Relaxed point defects in Ni5B2 (C2/c)

Each is one defect in a periodic cell, named by the atoms that it adds and removes. Nearby atoms may have rearranged, and its site needn't be the most stable one. Unless it was free, the lattice is the bulk crystal's, which may come from another functional.

One interstitial P atom (B24Ni60P), relaxed in PBEsol with the lattice free:
85
Lattice="4.9463 6.7789 5.0534 -4.9044 6.7672 -5.0784 -1.3378 -0.0228 10.1408" pbc="T T T"
B -4.133 7.716 -2.128
Ni -2.284 4.137 -1.594
Ni -2.312 8.702 -1.512
Ni -3.056 6.409 -0.984
B -1.215 5.399 -0.408
B -1.201 9.997 -0.4
Ni -1.116 7.246 0.345
Ni -1.081 11.821 0.325
Ni -1.116 2.77 0.367
B -4.425 5.868 0.376
Ni -2.59 4.934 0.92
Ni -2.576 9.375 0.924
Ni -0.174 9.386 1.24
Ni -0.242 0.399 1.265
Ni -0.176 4.889 1.251
Ni -3.392 7.141 1.565
B -1.551 3.667 2.102
B -1.539 8.085 2.098
Ni 0.731 11.806 2.122
Ni 0.749 2.78 2.165
Ni 0.715 7.249 2.152
Ni -1.42 1.846 2.931
B 0.86 5.421 2.914
Ni -1.463 6.248 2.868
B -4.763 7.687 2.919
B 0.846 9.975 2.899
Ni -1.425 10.776 2.857
Ni -2.942 4.164 3.442
Ni 2.673 6.44 3.427
Ni -2.914 8.643 3.443
Ni -0.502 8.674 3.746
Ni -0.519 4.138 3.787
Ni -0.529 13.183 3.764
Ni 1.89 4.203 4.136
Ni -3.738 6.397 4.094
Ni 1.893 8.682 4.081
B -1.904 5.404 4.622
Ni 0.39 6.259 4.641
B 3.723 7.73 4.611
B -1.871 9.951 4.601
Ni 0.411 10.824 4.643
Ni 0.368 1.728 4.725
Ni -1.765 7.25 5.288
Ni -1.773 2.759 5.446
B 0.515 8.089 5.401
Ni -1.761 11.769 5.401
B 0.515 3.568 5.451
B -5.116 5.855 5.453
Ni 2.318 7.077 5.914
Ni -3.256 9.391 5.938
Ni -3.279 4.848 5.971
Ni -0.891 0.358 6.336
Ni -0.851 4.854 6.268
Ni -0.8 9.422 6.257
Ni 1.568 9.497 6.545
Ni 1.547 4.849 6.646
Ni -4.108 7.101 6.673
Ni 0.069 2.749 7.217
B -2.248 3.604 7.182
B 3.396 5.822 7.168
Ni -0.004 7.151 7.168
P -2.191 8.037 7.221
Ni 0.072 11.799 7.184
B 1.753 7.912 7.576
Ni -2.148 6.05 7.939
Ni -2.115 1.761 7.951
B 0.136 5.325 7.989
B 0.159 10.005 7.994
Ni -2.08 10.76 7.953
Ni 1.975 6.316 8.593
Ni -1.181 13.17 8.827
Ni -1.201 4.054 8.874
Ni -1.149 8.682 8.955
Ni 1.195 4.099 9.17
Ni 1.23 8.735 9.251
Ni -0.296 6.219 9.737
B 3.042 7.704 9.739
Ni -0.295 1.729 9.76
Ni -0.262 10.809 9.753
B -0.167 3.561 10.542
B -0.142 8.035 10.569
Ni 1.658 7.099 11.06
Ni 0.888 4.85 11.711
Ni 0.888 9.366 11.715
B 2.713 5.817 12.24
